Relaxed structures from a DFT study of an O vacancy near the interface of amorphous HfO2 on amorphous In2O3

They can include metastable forms and reference structures, such as a clean host or a free molecule. Learned potentials proposed many of the starting structures, and made any amorphous part.

A reaction's end (HHf40In52O157, charge +1), relaxed in r2SCAN:
250
Lattice="11 0 0 0 11 0 0 0 26.2338" pbc="T T T"
Hf 7.714 8.326 0.095
O 6.073 9.628 0.097
O 9.533 7.241 0.243
Hf 6.242 5.116 0.347
O 10.823 4.51 0.434
O 1.02 0.887 0.543
In 1.636 5.579 0.492
In 9.81 0.239 0.639
O 7.717 0.997 0.736
O 2.634 3.698 0.964
O 2.672 9.729 1.047
In 3.553 7.833 1.114
In 5.705 0.325 1.4
In 0.714 2.875 1.451
O 3.749 1.287 1.584
H 5.799 7.499 1.641
O 8.655 9.427 1.628
O 6.716 7.156 1.705
O 9.879 1.938 1.946
In 10.702 8.324 1.866
O 1.57 7.223 2.048
O 5.408 4.715 2.088
In 7.932 2.783 2.151
In 2.109 0.134 2.46
O 6.054 2.037 2.636
In 4.156 3.05 2.724
O 0.93 4.757 2.888
O 8.099 4.764 2.87
O 0.184 10.151 3.068
O 5.7 10.186 3.241
O 1.347 1.921 3.3
In 7.544 9.152 3.341
In 10.008 5.287 3.547
O 4.331 7.27 3.497
In 6.241 5.947 3.594
O 9.98 7.423 3.679
In 2.342 6.342 3.821
In 10.252 1.346 3.956
O 8.202 1.958 4.145
O 3.444 4.419 4.205
O 7.138 7.564 4.513
O 2.691 10.486 4.476
In 6.313 0.88 4.598
O 4.342 1.93 4.668
O 10.351 3.374 4.702
In 1.488 3.567 4.677
In 4.259 8.946 4.816
O 7.953 10.402 4.941
In 0.794 9.533 5.039
O 2.232 7.984 5.252
O 6.384 4.934 5.469
In 8.278 3.514 5.613
O 9.205 5.443 5.644
O 1.252 5.54 5.586
In 8.931 7.476 5.649
O 10.724 0.41 5.716
In 4.759 3.629 5.862
In 3.187 0.793 6.131
O 5.084 10.597 6.158
O 6.657 2.32 6.265
O 1.812 2.492 6.423
O 10.363 8.827 6.464
O 4.593 7.839 6.66
In 8.992 10.481 6.695
In 10.737 4.938 7.032
In 2.619 6.689 7.002
In 5.993 6.274 7.207
O 7.565 7.836 7.198
O 4.155 5.124 7.264
O 9.62 3.08 7.42
In 0.33 1.543 7.548
O 4.17 2.252 7.503
O 1.876 10.837 7.613
In 5.98 1.304 7.922
In 5.709 9.267 7.876
O 1.555 4.983 8.143
O 7.394 10.707 8.094
O 10.073 6.449 8.311
O 10.118 0.069 8.409
In 2.957 3.574 8.569
O 7.276 5.094 8.608
O 1.695 7.659 8.583
In 0.377 9.236 8.593
O 4.703 10.878 9.036
In 8.262 7.139 9.102
O 5.937 7.592 9.132
In 8.686 3.456 9.348
O 1.497 2.122 9.37
In 2.663 0.303 9.602
O 6.617 2.333 9.634
In 0.704 6.038 9.725
O 9.559 8.832 9.699
O 10.447 4.329 9.956
In 8.616 10.774 10.006
O 4.037 4.156 10.206
In 6.029 4.438 10.207
O 1.341 9.954 10.448
O 9.327 1.778 10.635
In 5.575 0.763 10.895
O 6.685 9.968 10.873
In 0.348 2.867 11.088
O 7.924 7.276 11.198
In 5.686 7.972 11.187
O 3.596 1.097 11.339
O 7.84 4.24 11.298
O 3.573 7.417 11.271
O 1.662 4.719 11.525
O 0.461 7.14 11.455
O 5.737 5.865 11.755
In 9.689 8.256 11.818
In 1.996 8.588 11.877
In 3.648 5.408 11.964
O 9.043 10.278 12.07
In 8.277 2.566 12.426
O 6.724 1.177 12.525
O 0.97 1.599 12.749
In 7.685 5.83 12.756
O 10.229 3.678 12.864
In 3.05 2.23 13.016
In 0.23 5.506 12.957
O 4.441 3.706 13.13
O 5.834 8.664 13.207
In 7.203 10.242 13.231
In 10.498 0.004 13.328
O 0.209 9.053 13.296
O 9.507 6.789 13.42
O 3.125 9.091 13.559
O 9.274 1.579 14.021
O 7.209 3.529 14.154
O 1.585 3.978 14.235
O 3.989 6.101 14.174
O 3.659 1.036 14.599
Hf 0.128 2.679 14.605
O 6.728 6.054 14.589
O 0.795 6.479 14.736
Hf 4.527 8.114 14.723
O 8.741 9.307 14.688
Hf 5.396 4.358 14.802
In 2.249 10.461 14.82
O 6.901 0.387 15.15
O 0.506 0.574 15.145
Hf 10.453 8.052 15.123
Hf 2.432 5.542 15.524
Hf 7.939 2.248 15.603
O 9.689 3.678 15.64
O 1.202 8.87 15.725
O 3.593 3.891 15.941
O 6.168 8.459 15.866
O 3.859 9.79 16.093
Hf 4.932 0.66 16.184
O 5.903 2.646 16.25
O 9.25 6.578 16.279
O 3.345 7.215 16.341
Hf 7.159 6.875 16.44
Hf 8.091 10.117 16.479
O 9.138 0.88 16.595
O 0.893 2.483 16.613
O 5.703 5.401 16.711
O 10.066 9.446 16.906
Hf 9.41 4.777 17.279
Hf 0.086 0.796 17.395
O 1.735 5.099 17.374
Hf 2.291 8.575 17.374
O 8.044 3.277 17.462
O 6.256 10.758 17.473
O 3.667 1.221 17.621
Hf 2.578 3.164 17.645
O 7.858 8.417 17.769
O 1.536 10.465 17.877
Hf 6.247 4.027 17.995
O 0.672 7.536 18.128
O 7.66 5.657 18.242
O 4.407 3.485 18.567
O 10.611 4.497 18.798
Hf 9.926 8.659 18.79
O 8.486 10.434 18.829
O 10.084 1.614 19.046
O 1.504 1.716 18.966
Hf 6.582 9.722 19.111
O 3.19 9.088 19.2
Hf 1.216 5.87 19.349
Hf 2.929 0.203 19.353
O 5.849 7.886 19.381
O 2.137 3.939 19.647
O 3.167 6.292 19.572
O 9.084 7.211 19.898
O 4.976 10.801 19.877
Hf 0.251 2.973 20.132
O 6.153 4.505 20.084
Hf 7.16 6.434 20.188
O 10.522 9.938 20.226
Hf 8.953 0.653 20.423
Hf 4.108 3.751 20.527
Hf 4.034 7.707 20.494
O 7.239 1.869 20.632
O 0.534 7.45 20.648
O 3.693 1.77 20.796
O 7.183 10.309 21.056
O 0.293 4.944 21.193
O 1.961 10.799 21.216
O 8.422 5.172 21.311
O 9.606 2.528 21.384
Hf 5.618 0.85 21.487
O 5.487 6.656 21.49
Hf 0.853 9.146 21.701
Hf 9.921 6.564 21.812
Hf 7.459 3.545 21.881
O 1.127 2.503 21.989
O 3.212 4.793 22.002
O 7.793 7.633 21.975
O 2.786 8.127 22.019
O 5.394 2.931 22.164
O 9.366 0.148 22.365
O 10.024 8.54 22.603
O 4.326 10.991 22.729
Hf 2.536 1.116 22.796
Hf 8.075 9.578 22.826
Hf 1.357 4.479 22.994
O 0.67 6.483 23.208
Hf 10.287 1.791 23.283
O 6.467 4.84 23.295
Hf 6.442 6.876 23.349
O 6.862 0.375 23.558
O 8.268 2.928 23.619
O 6.187 8.899 23.608
Hf 4.438 4.485 23.657
O 0.865 0.619 23.811
O 3.031 2.885 23.818
O 1.141 9.057 23.815
O 9.225 6.303 23.88
O 4.509 6.541 23.897
O 10.844 3.644 24.015
Hf 2.604 7.366 23.958
O 2.503 5.274 24.544
Hf 5.043 10.334 24.569
Hf 10.487 7.893 24.681
O 8.658 9.09 24.739
O 3.169 0.495 24.84
O 3.504 8.973 24.89
O 9.392 1.148 25.022
Hf 7.436 1.71 25.044
In 9.411 4.689 25.174
O 6.855 6.673 25.423
Hf 1.735 10.219 25.496
O 5.471 1.221 25.585
O 4.967 4.025 25.581
O 1.293 7.355 25.626
In 3.548 2.292 25.883
O 7.723 3.772 26.231
O 10.881 9.526 26.217

A reaction's end (HHf40In52O157, charge +1), relaxed in r2SCAN:
250
Lattice="11 0 0 0 11 0 0 0 26.2338" pbc="T T T"
O 6.036 9.595 0.116
Hf 7.626 8.219 0.196
O 9.525 7.211 0.278
O 10.844 4.481 0.432
Hf 6.563 5.15 0.535
In 1.641 5.592 0.546
In 9.788 0.177 0.601
O 1.002 0.831 0.554
O 7.699 0.94 0.718
O 2.648 3.667 0.997
O 2.699 9.681 1.07
In 3.598 7.801 1.198
In 5.67 0.321 1.379
In 0.706 2.823 1.401
O 3.706 1.221 1.568
O 6.723 7.022 1.625
O 8.641 9.42 1.623
H 4.344 5.379 1.769
O 9.876 1.865 1.926
In 10.653 8.308 1.868
In 7.925 2.668 2.074
O 5.105 4.845 2.092
O 1.507 7.278 2.097
In 2.057 0.092 2.447
O 5.969 2.136 2.531
O 7.902 4.761 2.461
In 4.001 2.958 2.758
O 0.843 4.795 2.871
O 0.137 10.148 3.117
O 1.353 1.933 3.276
In 7.532 9.225 3.332
O 5.684 10.252 3.252
In 9.837 5.247 3.368
In 6.101 6.168 3.542
O 4.22 7.351 3.473
O 9.818 7.356 3.606
In 10.194 1.292 3.93
In 2.205 6.382 3.856
O 8.121 1.984 4.095
O 3.342 4.43 4.194
O 7.046 7.69 4.538
O 2.668 10.518 4.488
In 6.274 0.923 4.59
O 10.232 3.371 4.552
In 1.368 3.596 4.648
O 4.325 1.953 4.665
In 4.226 9 4.84
O 7.971 10.479 4.917
In 0.789 9.591 5.098
O 6.313 5.02 5.347
O 2.197 8.013 5.296
In 8.259 3.502 5.617
O 9.149 5.426 5.567
O 1.189 5.56 5.602
In 8.896 7.468 5.597
O 10.683 0.445 5.729
In 4.712 3.701 5.816
In 3.15 0.843 6.134
O 5.065 10.652 6.164
O 6.611 2.389 6.254
O 1.746 2.516 6.384
O 10.322 8.823 6.436
O 4.579 7.885 6.66
In 8.961 10.467 6.705
In 10.692 4.986 7.029
In 2.599 6.713 7.021
In 5.988 6.31 7.173
O 7.57 7.846 7.178
O 4.147 5.172 7.253
O 9.608 3.111 7.392
O 4.135 2.307 7.47
In 0.305 1.563 7.558
O 1.85 10.857 7.606
In 5.943 1.346 7.907
In 5.683 9.308 7.89
O 1.539 5.006 8.134
O 7.363 10.742 8.081
O 10.052 6.465 8.321
O 10.096 0.078 8.408
In 2.941 3.607 8.578
O 7.262 5.114 8.584
O 1.67 7.678 8.595
In 0.359 9.255 8.617
O 4.677 10.924 9.029
In 8.24 7.164 9.098
O 5.937 7.622 9.121
In 8.674 3.47 9.35
O 1.487 2.141 9.363
In 2.645 0.328 9.616
O 6.601 2.36 9.618
In 0.695 6.04 9.734
O 9.539 8.85 9.698
O 10.448 4.321 9.94
In 8.595 10.793 10.014
O 4.033 4.183 10.202
In 6.025 4.465 10.197
O 1.338 9.968 10.455
O 9.312 1.794 10.627
O 6.667 9.993 10.85
In 5.566 0.795 10.9
In 0.344 2.872 11.101
O 7.917 7.294 11.195
In 5.676 7.992 11.184
O 3.589 1.132 11.345
O 7.835 4.254 11.297
O 3.566 7.426 11.261
O 1.657 4.736 11.521
O 0.452 7.152 11.453
O 5.735 5.886 11.743
In 9.684 8.267 11.825
In 1.995 8.596 11.887
In 3.651 5.418 11.978
O 9.042 10.287 12.069
In 8.284 2.585 12.441
O 6.736 1.186 12.518
O 0.969 1.598 12.752
In 7.675 5.852 12.755
O 10.238 3.686 12.871
In 3.049 2.25 13.047
In 0.231 5.516 12.964
O 4.465 3.711 13.128
O 5.851 8.671 13.2
In 7.208 10.255 13.24
O 0.222 9.049 13.296
O 9.505 6.793 13.419
In 10.488 10.988 13.363
O 3.146 9.09 13.557
O 9.289 1.585 14.026
O 7.229 3.518 14.173
O 1.621 3.958 14.225
O 3.99 6.102 14.169
O 3.682 1.037 14.609
Hf 0.15 2.674 14.613
O 6.721 6.049 14.59
Hf 4.548 8.111 14.728
O 8.777 9.329 14.674
Hf 5.416 4.344 14.815
O 0.801 6.457 14.753
In 2.275 10.46 14.823
Hf 10.469 8.049 15.138
O 6.924 0.381 15.155
O 0.53 0.573 15.15
Hf 2.454 5.532 15.533
Hf 7.966 2.237 15.623
O 9.716 3.666 15.657
O 1.23 8.862 15.72
O 3.622 3.886 15.949
O 6.203 8.454 15.852
O 3.888 9.781 16.09
Hf 4.959 0.648 16.199
O 5.93 2.635 16.267
O 9.256 6.559 16.277
O 3.369 7.207 16.342
Hf 7.174 6.863 16.456
Hf 8.117 10.101 16.485
O 9.173 0.861 16.597
O 0.94 2.484 16.614
O 5.729 5.382 16.724
O 10.078 9.387 16.894
Hf 9.431 4.766 17.299
Hf 0.128 0.807 17.402
O 1.779 5.089 17.391
Hf 2.309 8.566 17.38
O 8.073 3.26 17.481
O 6.288 10.748 17.483
O 3.705 1.204 17.639
Hf 2.623 3.16 17.674
O 7.873 8.4 17.767
O 1.552 10.457 17.884
Hf 6.275 4.011 18.014
O 0.701 7.519 18.128
O 7.682 5.642 18.26
O 4.446 3.467 18.603
O 10.65 4.479 18.8
Hf 9.959 8.642 18.803
O 8.53 10.409 18.821
O 10.126 1.596 19.048
O 1.548 1.713 18.97
Hf 6.618 9.7 19.121
O 3.212 9.086 19.195
Hf 2.968 0.189 19.376
Hf 1.256 5.856 19.362
O 5.878 7.867 19.375
O 3.188 6.311 19.584
O 2.188 3.934 19.672
O 9.098 7.216 19.909
O 5.011 10.758 19.906
Hf 0.297 2.957 20.142
O 6.193 4.478 20.115
Hf 7.187 6.421 20.214
O 10.553 9.922 20.242
Hf 9.006 0.61 20.43
Hf 4.061 7.72 20.506
O 7.289 1.824 20.624
Hf 4.166 3.706 20.584
O 0.552 7.441 20.646
O 3.727 1.733 20.821
O 7.238 10.261 21.062
O 0.336 4.917 21.196
O 1.986 10.78 21.23
O 8.48 5.141 21.29
O 9.672 2.478 21.383
Hf 5.683 0.8 21.526
O 5.509 6.673 21.49
Hf 0.883 9.126 21.726
Hf 9.962 6.536 21.819
Hf 7.489 3.518 21.854
O 1.195 2.486 21.995
O 7.83 7.588 22.007
O 2.809 8.12 22.036
O 3.295 4.756 22.054
O 5.462 2.845 22.183
O 9.398 0.109 22.383
O 10.049 8.511 22.627
O 4.341 10.952 22.74
Hf 2.582 1.095 22.814
Hf 8.108 9.54 22.863
Hf 1.427 4.461 22.995
O 6.474 4.827 23.217
O 0.748 6.45 23.176
Hf 10.331 1.753 23.276
Hf 6.445 6.858 23.353
O 6.877 0.357 23.533
O 8.321 2.907 23.587
O 6.186 8.878 23.607
O 0.902 0.583 23.813
Hf 4.501 4.48 23.787
O 1.154 9.025 23.839
O 3.115 2.86 23.862
O 9.318 6.249 23.877
O 4.527 6.537 23.925
O 10.931 3.583 24.021
Hf 2.605 7.332 23.98
O 2.538 5.244 24.584
Hf 5.046 10.297 24.577
Hf 10.465 7.872 24.715
O 8.615 9.005 24.776
O 3.189 0.472 24.874
O 3.513 8.941 24.917
O 9.4 1.12 25.01
Hf 7.457 1.708 25.015
In 9.475 4.61 25.117
O 6.958 6.526 25.382
Hf 1.762 10.18 25.503
O 5.495 1.213 25.566
O 1.27 7.316 25.632
O 5.135 4.104 25.697
In 3.632 2.304 25.897
O 7.844 3.666 26.155
O 10.889 9.495 26.223

A reaction's end (HHf40In52O157, charge +1), relaxed in r2SCAN:
250
Lattice="11 0 0 0 11 0 0 0 26.2338" pbc="T T T"
O 7.803 3.84 0.063
O 9.54 7.066 0.13
O 6.034 9.546 0.121
Hf 7.619 8.191 0.198
O 10.991 4.525 0.418
Hf 6.28 5.154 0.42
In 1.781 5.621 0.471
In 9.842 0.219 0.643
O 1.068 0.8 0.582
O 7.742 0.939 0.775
O 2.697 3.664 0.98
O 2.777 9.626 1.091
In 3.772 7.735 1.254
In 5.707 0.269 1.414
In 0.774 2.873 1.469
O 3.768 1.234 1.604
O 6.879 6.883 1.602
O 8.693 9.316 1.627
O 9.933 1.936 1.93
In 10.736 8.27 1.875
O 5.445 4.613 2.132
O 1.597 7.186 2.052
In 7.954 2.719 2.168
In 2.145 0.079 2.474
O 6.075 1.968 2.661
In 4.171 3.005 2.747
O 0.962 4.707 2.928
O 0.22 10.103 3.072
O 8.146 4.579 3.16
O 1.391 1.888 3.313
In 7.57 9.126 3.341
O 5.709 10.133 3.254
O 4.313 7.296 3.419
In 6.288 5.961 3.519
In 10.074 5.263 3.618
O 9.998 7.388 3.681
In 2.335 6.307 3.834
In 10.308 1.325 3.951
O 8.254 1.832 4.134
O 3.453 4.411 4.221
O 7.137 7.549 4.509
O 2.716 10.46 4.496
In 6.33 0.842 4.605
O 4.344 1.916 4.676
O 10.382 3.333 4.745
In 1.518 3.535 4.709
In 4.283 8.934 4.806
O 7.936 10.319 4.982
In 0.821 9.507 5.057
O 2.255 7.95 5.252
O 6.362 4.971 5.444
In 8.257 3.539 5.463
O 1.238 5.518 5.601
O 10.759 0.379 5.717
O 9.225 5.439 5.683
In 8.933 7.468 5.655
In 4.778 3.634 5.853
In 3.207 0.78 6.146
O 6.678 2.339 6.219
O 5.114 10.605 6.163
O 1.838 2.478 6.46
O 10.38 8.803 6.469
O 4.611 7.84 6.639
In 9.019 10.474 6.693
In 2.617 6.667 7.009
In 10.726 4.898 7.068
In 6.001 6.27 7.185
O 7.572 7.832 7.204
O 4.157 5.121 7.272
O 9.632 3.042 7.425
O 4.205 2.254 7.496
In 0.329 1.535 7.554
O 1.891 10.816 7.611
In 6.014 1.305 7.884
In 5.734 9.262 7.866
O 7.416 10.709 8.092
O 1.559 4.968 8.157
O 10.085 6.446 8.328
O 10.138 0.044 8.414
In 2.963 3.554 8.557
O 7.276 5.095 8.604
O 1.712 7.646 8.595
In 0.379 9.209 8.597
O 4.72 10.878 9.014
In 8.263 7.12 9.104
O 5.932 7.587 9.128
In 8.683 3.433 9.327
O 1.508 2.102 9.378
In 2.671 0.277 9.59
O 6.631 2.328 9.61
In 0.708 6.026 9.736
O 9.558 8.818 9.707
O 10.439 4.317 9.947
In 8.627 10.762 10.002
O 4.037 4.118 10.212
In 6.026 4.434 10.187
O 1.34 9.944 10.451
O 9.331 1.762 10.638
In 5.591 0.752 10.857
O 6.692 9.954 10.871
In 0.344 2.86 11.078
O 7.915 7.266 11.2
In 5.683 7.96 11.182
O 3.611 1.046 11.332
O 7.833 4.228 11.287
O 3.568 7.409 11.282
O 1.653 4.712 11.525
O 0.458 7.134 11.465
O 5.728 5.849 11.75
In 9.681 8.248 11.819
In 1.992 8.582 11.88
In 3.64 5.393 11.95
O 9.036 10.271 12.074
In 8.269 2.557 12.415
O 6.708 1.175 12.512
In 7.681 5.812 12.744
O 0.975 1.604 12.752
O 10.218 3.672 12.856
In 3.065 2.187 12.983
In 0.225 5.5 12.965
O 4.408 3.697 13.133
O 5.816 8.663 13.202
In 7.187 10.24 13.218
In 10.493 0.011 13.318
O 0.197 9.057 13.302
O 9.498 6.78 13.421
O 3.107 9.086 13.573
O 9.258 1.576 14.019
O 7.187 3.529 14.147
O 3.98 6.099 14.178
O 1.544 4.011 14.253
O 3.649 1.026 14.597
Hf 0.114 2.685 14.597
O 6.715 6.058 14.572
O 0.788 6.498 14.738
Hf 4.517 8.112 14.717
O 8.71 9.294 14.69
Hf 5.373 4.36 14.79
In 2.229 10.461 14.827
O 6.879 0.385 15.147
O 0.489 0.58 15.147
Hf 10.439 8.055 15.116
Hf 2.417 5.552 15.526
Hf 7.92 2.249 15.595
O 9.667 3.68 15.631
O 1.183 8.875 15.736
O 3.567 3.891 15.936
O 6.158 8.468 15.864
O 3.84 9.794 16.109
Hf 4.915 0.661 16.187
O 5.881 2.647 16.244
O 9.242 6.58 16.275
O 3.338 7.221 16.347
Hf 7.151 6.875 16.412
Hf 8.063 10.11 16.473
O 9.11 0.875 16.599
O 0.86 2.495 16.614
O 5.684 5.409 16.691
O 10.04 9.443 16.904
Hf 9.4 4.777 17.272
Hf 0.056 0.808 17.397
O 1.73 5.115 17.386
Hf 2.29 8.588 17.372
O 8.026 3.281 17.453
O 6.246 10.764 17.479
O 3.636 1.234 17.611
Hf 2.554 3.168 17.637
O 7.83 8.415 17.787
O 1.514 10.474 17.872
Hf 6.221 4.031 17.974
O 0.677 7.547 18.143
O 7.643 5.657 18.206
O 4.375 3.515 18.549
O 10.6 4.505 18.801
Hf 9.916 8.668 18.78
O 8.472 10.429 18.855
O 10.051 1.628 19.049
O 1.464 1.722 18.964
Hf 6.567 9.736 19.124
O 3.14 9.06 19.236
Hf 2.882 0.212 19.339
Hf 1.202 5.883 19.356
O 5.816 7.903 19.396
O 3.189 6.222 19.646
O 2.099 3.942 19.652
O 9.137 7.139 19.823
O 4.921 10.812 19.818
O 6.117 4.557 20.041
Hf 0.223 2.987 20.137
Hf 7.163 6.456 20.118
O 10.526 9.949 20.214
Hf 8.903 0.691 20.431
Hf 4.058 3.846 20.5
Hf 4.033 7.689 20.526
O 7.192 1.911 20.589
O 3.667 1.821 20.727
O 0.549 7.466 20.674
O 7.121 10.384 21.074
O 0.275 4.973 21.198
O 1.969 10.832 21.234
O 8.353 5.229 21.331
Hf 5.52 0.92 21.374
O 9.571 2.575 21.37
O 5.516 6.663 21.534
Hf 0.835 9.185 21.685
Hf 9.893 6.606 21.789
O 7.843 7.735 21.838
Hf 7.426 3.559 21.867
O 1.104 2.551 22.026
O 2.769 8.13 22.026
O 5.335 2.975 22.123
O 3.191 4.84 22.051
O 9.345 0.196 22.36
O 10.024 8.59 22.608
O 4.377 0.079 22.746
Hf 2.494 1.117 22.842
Hf 8.057 9.634 22.869
Hf 1.298 4.509 23.011
Hf 10.242 1.853 23.305
O 6.444 4.815 23.273
O 0.564 6.492 23.261
Hf 6.693 6.83 23.267
O 6.175 8.828 23.549
O 8.161 2.8 23.551
O 6.935 0.254 23.741
Hf 4.45 4.415 23.656
O 0.825 0.669 23.82
O 9.032 6.354 23.782
O 1.144 9.093 23.808
O 3.049 2.866 23.854
Hf 2.521 7.407 23.946
O 10.719 3.751 24
O 4.586 6.597 23.975
O 2.518 5.321 24.52
Hf 5.085 10.29 24.548
Hf 10.439 7.954 24.661
O 8.598 9.018 24.767
O 3.159 0.438 24.857
H 4.736 6.823 24.914
O 3.537 8.925 24.853
O 9.418 1.195 25.064
Hf 7.447 1.696 25.089
In 9.47 4.938 25.338
O 6.78 6.647 25.34
O 5.478 1.191 25.616
O 4.989 4.045 25.57
O 1.282 7.422 25.613
Hf 1.796 10.124 25.587
In 3.591 2.25 25.906
O 10.864 9.481 26.228

A reaction's end (HHf40In52O157, charge +1), relaxed in r2SCAN:
250
Lattice="11 0 0 0 11 0 0 0 26.2338" pbc="T T T"
O 10.902 9.498 0
O 7.71 3.786 0.074
Hf 7.665 8.171 0.221
O 5.95 9.495 0.203
O 9.571 7.209 0.28
O 10.787 4.467 0.444
Hf 6.217 5.182 0.364
H 4.252 6.554 0.374
In 1.6 5.545 0.457
O 1.038 0.835 0.565
In 9.79 0.181 0.652
O 7.698 0.945 0.742
O 2.615 3.695 0.948
O 2.784 9.73 1.075
In 3.793 7.979 1.308
In 5.679 0.3 1.407
In 0.708 2.838 1.424
O 3.744 1.303 1.591
O 6.818 6.896 1.578
O 8.662 9.402 1.646
In 10.77 8.274 1.843
O 9.878 1.894 1.943
O 1.763 7.179 1.945
In 7.925 2.748 2.139
O 5.419 4.655 2.111
In 2.114 0.141 2.463
O 6.057 1.992 2.658
In 4.162 3.055 2.729
O 0.947 4.772 2.869
O 0.251 10.079 3.036
O 8.128 4.614 3.13
O 1.343 1.933 3.296
O 4.323 7.409 3.328
In 7.531 9.223 3.341
O 5.65 10.184 3.275
In 6.334 5.982 3.482
In 10.053 5.283 3.572
O 10.123 7.399 3.679
In 2.331 6.347 3.796
In 10.265 1.387 3.973
O 8.217 1.913 4.146
O 3.441 4.475 4.192
O 7.209 7.578 4.444
O 2.694 10.518 4.491
In 6.298 0.914 4.616
O 4.313 1.985 4.668
O 10.377 3.392 4.724
In 1.511 3.582 4.671
In 4.266 9.007 4.791
In 0.81 9.529 5.027
O 7.905 10.4 4.983
O 2.27 7.982 5.208
O 6.346 5.032 5.422
In 8.232 3.595 5.477
O 1.244 5.556 5.576
In 8.962 7.498 5.63
O 10.737 0.401 5.698
O 9.218 5.473 5.658
In 4.759 3.695 5.849
In 3.182 0.835 6.146
O 6.641 2.409 6.231
O 5.092 10.677 6.166
O 1.802 2.512 6.423
O 10.383 8.838 6.45
O 4.624 7.9 6.597
In 9.002 10.493 6.694
In 10.729 4.922 7.034
In 2.612 6.7 6.981
In 6.003 6.325 7.178
O 7.588 7.875 7.173
O 4.157 5.183 7.26
O 9.619 3.081 7.41
In 0.317 1.567 7.547
O 4.176 2.309 7.489
O 1.879 10.86 7.615
In 5.989 1.358 7.894
In 5.719 9.319 7.861
O 1.555 4.995 8.132
O 7.398 10.756 8.083
O 10.083 6.458 8.305
O 10.125 0.077 8.402
In 2.955 3.595 8.578
O 7.276 5.132 8.593
O 1.703 7.676 8.559
In 0.388 9.255 8.593
O 4.706 10.928 9.017
In 8.27 7.157 9.081
O 5.93 7.631 9.098
In 8.688 3.469 9.331
O 1.497 2.138 9.368
In 2.664 0.324 9.606
O 6.622 2.367 9.616
In 0.705 6.049 9.714
O 9.562 8.849 9.686
O 10.448 4.338 9.955
In 8.615 10.791 10.002
O 4.044 4.173 10.204
In 6.035 4.469 10.188
O 1.35 9.963 10.443
O 9.323 1.79 10.628
In 5.577 0.794 10.878
O 6.675 9.986 10.853
In 0.344 2.87 11.089
O 7.918 7.295 11.176
In 5.678 7.993 11.163
O 3.599 1.116 11.341
O 7.838 4.257 11.295
O 3.568 7.427 11.257
O 0.459 7.148 11.442
O 1.663 4.727 11.523
O 5.733 5.889 11.737
In 9.687 8.264 11.806
In 1.994 8.595 11.877
In 3.65 5.417 11.963
O 9.036 10.282 12.063
In 8.278 2.583 12.426
O 6.729 1.187 12.511
O 0.963 1.595 12.749
In 7.67 5.856 12.742
O 10.229 3.68 12.866
In 0.224 5.51 12.946
In 3.044 2.239 13.027
O 4.445 3.71 13.126
O 5.833 8.666 13.193
In 7.194 10.25 13.221
O 0.207 9.05 13.288
In 10.484 10.996 13.34
O 9.5 6.795 13.406
O 3.125 9.092 13.557
O 9.268 1.579 14.02
O 7.203 3.515 14.163
O 1.592 3.962 14.23
O 3.98 6.101 14.165
O 3.658 1.036 14.605
Hf 0.127 2.673 14.605
O 6.717 6.046 14.583
O 0.786 6.465 14.734
Hf 4.528 8.111 14.716
O 8.747 9.315 14.677
Hf 5.397 4.347 14.803
In 2.248 10.461 14.82
O 6.894 0.376 15.148
O 0.502 0.569 15.147
Hf 10.446 8.046 15.121
Hf 2.43 5.532 15.519
Hf 7.936 2.235 15.606
O 9.687 3.666 15.643
O 1.198 8.864 15.716
O 3.592 3.885 15.942
O 6.176 8.455 15.852
O 3.859 9.781 16.088
Hf 4.931 0.645 16.191
O 5.901 2.632 16.258
O 9.237 6.564 16.27
O 3.342 7.207 16.334
Hf 7.152 6.864 16.442
Hf 8.086 10.1 16.477
O 9.133 0.864 16.599
O 0.891 2.474 16.616
O 5.702 5.387 16.711
O 10.056 9.417 16.904
Hf 9.405 4.765 17.28
Hf 0.08 0.791 17.402
O 1.732 5.086 17.372
Hf 2.279 8.56 17.368
O 8.043 3.264 17.465
O 6.258 10.746 17.482
O 3.665 1.204 17.628
Hf 2.575 3.155 17.649
O 7.853 8.403 17.766
O 1.521 10.451 17.878
Hf 6.244 4.01 17.996
O 0.665 7.518 18.12
O 7.654 5.643 18.245
O 4.404 3.471 18.571
O 10.607 4.476 18.796
Hf 9.924 8.643 18.799
O 8.492 10.411 18.841
O 1.498 1.702 18.969
O 10.076 1.592 19.064
Hf 6.588 9.704 19.121
O 3.184 9.081 19.184
Hf 1.21 5.851 19.346
Hf 2.923 0.187 19.353
O 5.85 7.87 19.371
O 2.136 3.923 19.649
O 3.151 6.292 19.561
O 9.07 7.204 19.903
O 4.973 10.769 19.892
Hf 0.244 2.953 20.141
O 6.159 4.469 20.093
Hf 7.156 6.411 20.192
O 10.519 9.921 20.245
Hf 8.957 0.616 20.449
Hf 4.112 3.716 20.535
Hf 4.025 7.704 20.48
O 0.52 7.434 20.636
O 7.241 1.835 20.651
O 3.692 1.739 20.802
O 7.188 10.28 21.078
O 0.286 4.914 21.194
O 1.959 10.774 21.222
O 8.432 5.144 21.299
O 9.604 2.497 21.411
Hf 5.622 0.812 21.499
O 5.467 6.641 21.46
Hf 0.851 9.119 21.709
Hf 9.923 6.538 21.817
Hf 7.461 3.523 21.886
O 1.125 2.469 21.992
O 3.212 4.756 22.005
O 7.795 7.598 21.996
O 2.787 8.12 22.016
O 5.396 2.884 22.178
O 9.364 0.119 22.399
O 10.021 8.514 22.62
Hf 2.535 1.086 22.802
O 4.328 10.968 22.755
Hf 8.079 9.545 22.877
Hf 1.361 4.452 22.992
O 6.45 4.832 23.238
O 0.716 6.467 23.165
Hf 10.296 1.762 23.303
Hf 6.397 6.874 23.325
O 6.876 0.346 23.598
O 6.148 8.893 23.588
O 8.263 2.942 23.662
Hf 4.446 4.447 23.663
O 0.87 0.589 23.832
O 3.028 2.852 23.817
O 1.139 9.037 23.825
O 9.303 6.248 23.887
O 4.481 6.508 23.882
O 10.863 3.608 24.03
Hf 2.583 7.332 23.954
O 2.492 5.241 24.563
Hf 5.029 10.29 24.592
Hf 10.461 7.869 24.695
O 8.608 9.002 24.782
O 3.169 0.465 24.859
O 3.494 8.924 24.93
O 9.391 1.142 25.052
Hf 7.428 1.687 25.06
In 9.379 4.621 25.166
O 6.9 6.619 25.318
Hf 1.753 10.174 25.5
O 5.47 1.161 25.608
O 4.974 3.98 25.567
O 1.276 7.318 25.616
In 3.559 2.286 25.879
